Relaxed structures from a DFT study of Mg on Ga's site at the perfect screw dislocation in GaAs (F-43m)

They can include metastable forms and reference structures, such as a clean host or a free molecule. Learned potentials proposed many of the starting structures, and made any amorphous part.

The defect in the dipole's cell (As288Ga287Mg), relaxed in r2SCAN:
576
Lattice="21.2493 -19.6576 2.0034 20.655 19.6576 -2.0062 0 0 16.0337" pbc="T T T"
Ga 30.107 10.235 -0.968
As 27.775 9.472 -0.753
Ga 13.838 6.891 -0.678
As 13.842 9.342 -0.747
As 25.468 6.181 -0.564
Ga 16.155 10.178 -0.598
Ga 23.125 10.259 -0.568
As 16.153 12.631 -0.558
Ga 25.429 13.559 -0.592
As 18.512 6.121 -0.507
Ga 20.823 6.962 -0.488
As 20.812 9.418 -0.53
As 23.115 12.717 -0.506
Ga 18.46 13.472 -0.472
Ga 18.541 3.668 -0.362
As 18.442 15.926 -0.32
Ga 20.737 16.781 -0.293
Ga 40.718 0.395 0.036
As 20.659 19.231 -0.023
Ga 5.787 0.486 0.112
Ga 14.119 -2.954 0.38
Ga 27.947 -2.842 0.434
Ga 30.012 0.527 0.36
As 5.687 2.926 0.385
Ga 35.973 3.6 0.445
As 33.669 2.725 0.622
Ga 8.001 3.702 0.618
As 11.851 -3.88 0.693
As 8.008 6.168 0.728
As 30.402 -6.948 0.816
Ga 11.809 -6.296 0.774
Ga 31.289 6.956 0.912
As 10.336 9.41 0.971
As 31.291 9.415 0.987
As 9.459 -6.967 1.121
Ga 10.328 6.951 1.057
Ga 32.723 -6.152 1.164
As 28.941 6.259 1.216
Ga 12.667 10.19 1.208
As 32.674 -3.719 1.252
As 12.725 2.786 1.327
Ga 28.953 3.837 1.287
Ga 26.616 10.281 1.295
As 15.018 6.088 1.37
Ga 24.306 6.996 1.449
As 17.325 9.376 1.424
As 24.298 9.453 1.421
As 26.615 12.744 1.365
Ga 14.974 13.455 1.431
Ga 7.039 -2.765 1.528
Ga 15.03 3.632 1.518
As 21.994 6.153 1.523
Ga 17.332 6.921 1.474
Ga 19.636 10.215 1.475
As 19.625 12.67 1.527
Ga 21.933 13.513 1.523
As 4.739 -3.638 1.587
Ga 34.982 -2.964 1.578
As 26.666 2.907 1.576
As 10.709 -0.566 1.659
As 19.713 2.849 1.678
Ga 22.017 3.696 1.665
As 21.9 15.966 1.683
Ga 12.943 0.371 1.916
Ga 26.615 0.436 1.895
As 17.503 -0.453 2.02
As 34.853 -0.507 1.951
As 24.344 -0.398 1.976
Ga 2.28 0.439 2.007
Ga 19.796 0.401 1.967
Ga 37.181 0.356 2.028
As 6.955 -0.33 2.096
As 20.003 -16.811 2.301
Ga 22.304 -15.957 2.311
As 22.188 -3.692 2.277
Ga 17.567 -2.905 2.271
Ga 24.492 -2.843 2.307
As 22.279 -13.503 2.446
As 19.918 -6.99 2.439
Ga 22.227 -6.146 2.438
As 15.266 -3.751 2.401
As 37.162 2.805 2.401
Ga 4.533 3.736 2.406
Ga 17.622 -12.748 2.498
Ga 24.589 -12.665 2.515
As 17.617 -10.288 2.546
As 24.584 -10.21 2.541
Ga 19.929 -9.447 2.492
Ga 15.277 -6.205 2.539
As 29.167 -3.626 2.473
As 15.308 -13.589 2.6
As 26.889 -6.92 2.585
Ga 10.609 -2.912 2.612
Ga 26.895 -9.367 2.67
Ga 29.2 -6.066 2.732
As 9.174 3.017 2.719
Ga 12.965 -9.476 2.763
As 12.967 -7.026 2.775
Ga 32.483 3.639 2.761
As 32.479 6.107 2.844
Ga 30.055 0.637 2.994
Ga 30.112 10.249 3.043
Ga 9.073 0.612 3.066
As 11.522 6.113 3.129
As 33.913 -7.022 3.196
Ga 8.288 -6.098 3.19
Ga 11.522 3.646 3.226
As 30.122 3.047 3.256
Ga 13.841 6.919 3.331
Ga 27.785 7.009 3.279
As 13.833 9.377 3.262
As 27.784 9.466 3.272
As 8.313 -3.627 3.363
Mg 31.491 -2.87 3.368
As 25.471 6.186 3.448
Ga 16.151 10.191 3.411
Ga 23.122 10.251 3.441
As 16.144 12.646 3.448
Ga 25.425 13.55 3.409
As 18.505 6.11 3.5
Ga 20.817 6.954 3.518
As 20.809 9.41 3.476
As 23.113 12.708 3.5
Ga 18.453 13.483 3.539
As 36.213 -3.75 3.574
Ga 3.543 -2.832 3.65
As 16.218 2.808 3.581
Ga 18.53 3.654 3.647
Ga 25.496 3.73 3.567
Ga 38.511 -2.911 3.697
As 23.191 2.886 3.686
As 18.426 15.939 3.69
Ga 20.725 16.79 3.72
As 27.907 -0.328 3.874
As 38.448 -0.458 3.962
As 3.385 -0.393 3.994
As 20.962 -0.424 3.993
Ga 16.262 0.37 3.964
Ga 23.243 0.435 3.965
Ga 40.739 0.399 4.008
As 20.634 19.24 4
As 13.934 -0.481 4.066
Ga 5.651 0.443 4.076
Ga 33.86 0.38 4.116
As 23.48 -16.769 4.291
Ga 18.817 -16.007 4.335
As 18.734 -3.726 4.288
Ga 21.034 -2.874 4.256
Ga 18.759 -6.181 4.438
As 25.679 -3.637 4.376
Ga 14.075 -2.926 4.388
Ga 27.988 -2.782 4.37
As 5.709 2.911 4.394
As 18.798 -13.547 4.48
As 25.763 -13.468 4.525
Ga 21.109 -12.7 4.459
As 21.102 -10.242 4.498
Ga 23.416 -9.4 4.53
As 16.451 -7.02 4.529
As 23.407 -6.941 4.467
Ga 25.723 -6.096 4.548
As 31.642 -0.5 4.474
Ga 35.991 3.646 4.468
Ga 14.147 -12.76 4.649
Ga 16.456 -9.475 4.567
Ga 28.077 -12.641 4.694
As 14.146 -10.307 4.717
As 28.082 -10.189 4.694
As 11.742 -3.661 4.678
As 33.697 2.806 4.665
Ga 7.996 3.839 4.677
As 30.424 -6.927 4.81
Ga 11.757 -6.146 4.775
As 7.987 6.261 4.751
Ga 30.406 -9.384 4.915
Ga 31.287 6.94 4.915
As 10.34 9.425 4.976
As 31.288 9.402 4.99
As 9.45 -6.944 5.138
Ga 10.332 6.968 5.06
Ga 32.788 -6.252 5.215
As 28.963 6.169 5.246
As 32.881 -3.856 5.304
Ga 12.672 10.178 5.254
Ga 26.605 10.289 5.3
As 12.718 2.735 5.364
Ga 28.963 3.703 5.366
As 15.013 6.07 5.373
As 17.325 9.372 5.426
As 24.294 9.448 5.43
As 26.599 12.742 5.376
Ga 7.058 -2.808 5.501
Ga 15.027 3.607 5.533
As 21.989 6.154 5.53
Ga 17.328 6.913 5.481
Ga 24.301 6.99 5.459
Ga 19.638 10.214 5.48
As 19.632 12.671 5.529
Ga 14.985 13.442 5.458
Ga 21.942 13.518 5.527
As 4.746 -3.654 5.585
Ga 35.104 -2.971 5.637
As 26.648 2.92 5.589
Ga 9.037 0.559 5.671
As 19.712 2.849 5.682
Ga 22.017 3.699 5.667
As 21.913 15.974 5.683
Ga 19.78 0.399 5.943
Ga 26.75 0.476 5.862
As 17.497 -0.462 5.966
As 35.143 -0.507 5.965
As 6.83 -0.387 6.025
As 24.441 -0.379 5.984
Ga 37.375 0.378 6.035
Ga 12.847 0.33 6.13
Ga 2.273 0.44 6.052
As 20.006 -16.809 6.303
Ga 22.307 -15.959 6.313
As 22.205 -3.68 6.296
Ga 17.557 -2.91 6.265
Ga 24.51 -2.825 6.33
As 15.258 -3.76 6.382
As 37.2 2.816 6.401
Ga 4.529 3.734 6.388
As 22.288 -13.502 6.452
Ga 17.634 -12.728 6.509
Ga 24.598 -12.658 6.523
As 24.593 -10.203 6.548
Ga 19.938 -9.435 6.504
As 19.927 -6.978 6.453
Ga 15.274 -6.214 6.534
Ga 22.239 -6.136 6.451
As 29.254 -3.633 6.538
As 15.323 -13.556 6.621
As 17.626 -10.271 6.56
As 26.909 -6.916 6.59
Ga 12.961 -9.481 6.738
Ga 26.912 -9.374 6.67
As 12.957 -7.026 6.722
Ga 29.235 -6.089 6.748
As 9.168 2.873 6.65
Ga 10.606 -3.013 6.825
Ga 32.445 3.643 6.795
As 32.463 6.109 6.862
As 31.664 -0.571 6.993
Ga 30.107 10.234 7.049
As 10.692 -0.587 7.081
As 11.506 6.105 7.13
Ga 8.267 -6.106 7.211
Ga 31.613 -3.017 7.154
Ga 11.476 3.644 7.199
As 33.923 -7.037 7.271
As 30.133 2.873 7.348
Ga 13.841 6.882 7.339
Ga 27.775 7.023 7.257
As 13.849 9.331 7.269
As 27.776 9.469 7.265
As 8.269 -3.648 7.402
Ga 16.16 10.172 7.421
Ga 23.126 10.258 7.449
Ga 25.43 13.558 7.425
As 18.513 6.12 7.509
As 25.469 6.18 7.454
Ga 20.823 6.961 7.528
As 20.813 9.417 7.486
As 16.161 12.626 7.46
As 23.116 12.716 7.51
Ga 18.466 13.471 7.547
As 36.253 -3.764 7.637
Ga 3.56 -2.825 7.65
As 16.242 2.813 7.596
Ga 25.49 3.723 7.603
Ga 38.535 -2.909 7.737
As 23.181 2.887 7.692
Ga 18.541 3.668 7.654
As 18.456 15.925 7.705
Ga 20.748 16.783 7.728
Ga 33.823 0.335 7.896
Ga 23.231 0.435 7.939
As 38.455 -0.46 8.033
As 3.484 -0.38 8.006
As 20.933 -0.419 7.986
As 27.795 -0.384 7.965
Ga 16.426 0.378 7.967
As 20.664 19.233 7.995
As 14.184 -0.504 8.053
Ga 40.732 0.402 8.05
Ga 5.787 0.486 8.128
As 23.473 -16.766 8.302
Ga 18.839 -15.987 8.345
As 18.719 -3.719 8.294
Ga 21.021 -2.869 8.26
Ga 18.75 -6.175 8.446
As 25.71 -3.651 8.382
Ga 14.116 -2.954 8.396
Ga 28.034 -2.81 8.448
Ga 29.998 0.566 8.363
As 5.687 2.926 8.401
As 18.812 -13.534 8.487
As 25.765 -13.467 8.537
Ga 21.12 -12.694 8.465
As 21.111 -10.238 8.505
Ga 23.424 -9.398 8.539
As 16.438 -7.012 8.539
As 23.415 -6.943 8.476
Ga 35.985 3.613 8.461
Ga 16.447 -9.47 8.577
Ga 25.732 -6.105 8.556
As 33.68 2.744 8.641
Ga 8.001 3.701 8.633
Ga 14.133 -12.745 8.663
Ga 28.072 -12.623 8.737
As 14.125 -10.281 8.727
As 28.08 -10.174 8.721
As 11.849 -3.881 8.709
As 8.008 6.166 8.744
As 30.41 -6.935 8.832
Ga 11.809 -6.296 8.791
Ga 30.414 -9.398 8.934
Ga 31.29 6.956 8.93
As 10.336 9.404 8.988
As 31.291 9.415 9.005
As 9.458 -6.967 9.138
Ga 10.329 6.944 9.072
Ga 32.722 -6.144 9.211
As 28.943 6.256 9.24
Ga 12.67 10.168 9.221
As 32.707 -3.661 9.317
As 12.725 2.784 9.342
Ga 28.961 3.833 9.321
Ga 26.616 10.281 9.312
As 15.021 6.081 9.386
As 17.329 9.371 9.441
As 24.298 9.453 9.438
As 26.615 12.743 9.382
Ga 14.985 13.443 9.448
Ga 7.039 -2.766 9.544
Ga 15.03 3.626 9.534
As 21.994 6.153 9.54
Ga 17.334 6.916 9.491
Ga 24.306 6.995 9.466
Ga 19.64 10.212 9.492
As 19.63 12.667 9.545
Ga 21.937 13.512 9.54
As 4.739 -3.638 9.602
Ga 35.039 -2.932 9.614
As 26.67 2.904 9.597
As 10.708 -0.567 9.675
As 19.712 2.849 9.694
Ga 22.016 3.697 9.682
As 21.907 15.965 9.703
Ga 12.942 0.37 9.932
Ga 26.613 0.432 9.917
As 17.501 -0.453 10.037
As 34.899 -0.485 9.953
As 24.342 -0.396 9.994
Ga 2.283 0.44 10.024
Ga 19.795 0.402 9.983
Ga 37.221 0.37 10.039
As 6.954 -0.33 10.113
As 20.011 -16.804 10.317
Ga 22.311 -15.95 10.328
As 22.199 -3.689 10.292
Ga 17.562 -2.905 10.286
Ga 24.506 -2.839 10.325
As 15.263 -3.75 10.417
As 37.172 2.813 10.417
Ga 4.533 3.734 10.423
As 22.286 -13.496 10.463
Ga 17.627 -12.742 10.514
Ga 24.597 -12.657 10.532
Ga 19.934 -9.443 10.508
As 19.922 -6.986 10.455
Ga 22.233 -6.143 10.454
As 15.313 -13.58 10.617
As 17.621 -10.283 10.563
As 24.596 -10.199 10.559
As 26.915 -6.898 10.608
Ga 15.276 -6.205 10.556
As 29.271 -3.618 10.6
Ga 10.608 -2.912 10.629
Ga 26.91 -9.353 10.687
As 9.173 3.015 10.735
Ga 12.965 -9.476 10.781
As 12.966 -7.026 10.792
Ga 29.249 -6.088 10.781
Ga 32.482 3.638 10.776
Ga 30.025 0.612 10.944
As 32.478 6.104 10.863
Ga 9.072 0.61 11.082
As 11.522 6.108 11.146
Ga 30.112 10.249 11.061
As 33.925 -7.041 11.209
Ga 8.288 -6.098 11.207
Ga 11.521 3.642 11.242
As 30.131 3.018 11.287
Ga 13.843 6.909 11.346
Ga 27.784 7.009 11.299
As 13.837 9.364 11.274
As 27.783 9.466 11.29
As 8.312 -3.627 11.379
Ga 31.572 -2.91 11.367
Ga 16.154 10.184 11.427
Ga 25.426 13.551 11.426
As 18.505 6.109 11.518
As 25.47 6.185 11.465
Ga 20.817 6.953 11.535
As 20.81 9.409 11.494
Ga 23.123 10.251 11.458
As 16.149 12.639 11.466
As 23.115 12.707 11.517
As 36.228 -3.76 11.598
As 16.218 2.808 11.599
Ga 25.496 3.728 11.585
Ga 18.457 13.479 11.555
Ga 38.526 -2.911 11.721
Ga 3.547 -2.832 11.667
As 23.189 2.887 11.703
Ga 18.529 3.653 11.664
As 18.433 15.934 11.709
Ga 20.729 16.788 11.738
As 27.907 -0.335 11.901
As 38.458 -0.458 11.98
As 3.385 -0.393 12.012
As 20.96 -0.423 12.009
Ga 16.262 0.37 11.981
Ga 23.241 0.437 11.984
Ga 40.747 0.399 12.027
As 20.633 19.237 12.022
As 13.933 -0.481 12.083
Ga 5.65 0.442 12.094
Ga 33.896 0.361 12.099
As 23.481 -16.769 12.308
As 18.729 -3.727 12.3
Ga 21.026 -2.875 12.264
As 31.659 -0.57 12.349
Ga 18.826 -16 12.353
As 25.692 -3.636 12.389
Ga 14.073 -2.926 12.404
As 5.708 2.909 12.411
As 18.802 -13.542 12.497
As 25.762 -13.471 12.543
Ga 21.113 -12.698 12.476
As 21.105 -10.24 12.514
Ga 23.419 -9.398 12.547
As 16.449 -7.021 12.545
As 23.41 -6.94 12.482
Ga 18.757 -6.182 12.452
Ga 28.004 -2.777 12.453
Ga 35.983 3.627 12.485
Ga 16.455 -9.477 12.584
Ga 25.726 -6.096 12.568
Ga 14.146 -12.763 12.667
Ga 28.074 -12.649 12.711
As 14.145 -10.31 12.734
As 28.076 -10.198 12.714
As 11.741 -3.661 12.695
As 33.68 2.78 12.679
Ga 7.995 3.835 12.694
Ga 11.757 -6.146 12.792
As 7.985 6.256 12.768
Ga 30.403 -9.418 12.942
As 30.413 -6.965 12.85
Ga 31.283 6.938 12.933
As 10.338 9.411 13
As 31.287 9.4 13.007
Ga 10.331 6.957 13.08
As 9.449 -6.944 13.156
Ga 32.769 -6.304 13.206
As 32.806 -3.89 13.267
As 28.962 6.163 13.264
Ga 12.67 10.168 13.257
Ga 26.604 10.292 13.317
As 12.718 2.736 13.382
Ga 28.964 3.694 13.386
As 15.012 6.07 13.393
As 17.324 9.371 13.445
As 24.293 9.448 13.447
As 26.599 12.744 13.393
Ga 7.06 -2.808 13.519
As 21.988 6.154 13.548
Ga 17.328 6.913 13.498
Ga 24.299 6.99 13.476
Ga 19.638 10.213 13.498
As 19.631 12.67 13.548
Ga 14.98 13.441 13.468
Ga 21.941 13.517 13.545
As 4.748 -3.654 13.604
Ga 35.073 -2.969 13.618
As 26.646 2.919 13.607
Ga 15.027 3.607 13.551
Ga 9.037 0.559 13.689
As 19.711 2.848 13.699
Ga 22.015 3.699 13.685
As 21.914 15.973 13.702
Ga 26.753 0.477 13.894
As 17.496 -0.462 13.984
As 35.133 -0.518 13.977
As 6.831 -0.387 14.043
As 24.44 -0.38 13.999
Ga 19.779 0.398 13.96
Ga 12.847 0.331 14.148
Ga 2.271 0.438 14.072
Ga 37.373 0.366 14.05
As 20.007 -16.811 14.321
Ga 22.307 -15.961 14.331
As 22.188 -3.685 14.299
Ga 17.557 -2.911 14.281
Ga 24.485 -2.828 14.327
As 15.258 -3.76 14.398
As 37.192 2.804 14.419
Ga 4.527 3.73 14.405
As 22.286 -13.505 14.469
Ga 17.628 -12.737 14.526
Ga 24.596 -12.663 14.541
Ga 19.933 -9.441 14.519
As 19.921 -6.984 14.467
Ga 22.232 -6.141 14.463
As 15.315 -13.571 14.637
As 17.621 -10.279 14.576
As 24.587 -10.208 14.566
As 26.898 -6.927 14.609
Ga 15.274 -6.215 14.551
As 29.22 -3.648 14.582
Ga 26.905 -9.384 14.691
As 12.957 -7.027 14.739
As 9.168 2.873 14.668
Ga 12.96 -9.483 14.755
Ga 29.22 -6.105 14.781
Ga 10.607 -3.013 14.842
Ga 32.431 3.633 14.819
As 31.647 -0.62 14.947
As 32.459 6.101 14.877
As 10.693 -0.587 15.098
Ga 8.267 -6.105 15.228
Ga 31.587 -3.058 15.173
Ga 11.477 3.644 15.218
As 11.506 6.105 15.15
As 33.921 -7.05 15.266
Ga 27.773 7.026 15.27
As 8.27 -3.648 15.421
As 30.126 2.846 15.365
As 36.221 -3.766 15.631
As 16.242 2.814 15.614
Ga 25.486 3.725 15.618
Ga 38.513 -2.915 15.74
Ga 3.56 -2.825 15.668
As 23.179 2.885 15.708
Ga 33.793 0.304 15.908
As 3.484 -0.381 16.024
As 20.933 -0.42 16.002
As 27.794 -0.4 15.986
Ga 16.426 0.379 15.985
Ga 23.23 0.433 15.956
As 14.184 -0.503 16.071
As 38.437 -0.468 16.056
As 23.472 -16.769 16.32
As 18.717 -3.721 16.31
Ga 21.018 -2.871 16.274
Ga 18.833 -15.995 16.362
As 25.645 -3.666 16.373
As 18.806 -13.542 16.504
Ga 21.114 -12.701 16.482
As 21.102 -10.246 16.522
As 23.398 -6.954 16.49
Ga 18.748 -6.178 16.462
As 25.761 -13.472 16.554
Ga 16.444 -9.474 16.594
Ga 23.413 -9.408 16.555
As 16.437 -7.016 16.555
Ga 25.709 -6.117 16.571
Ga 14.129 -12.752 16.679
As 14.123 -10.286 16.743
As 28.073 -10.183 16.739
Ga 28.068 -12.629 16.754
Ga 30.405 -9.403 16.952
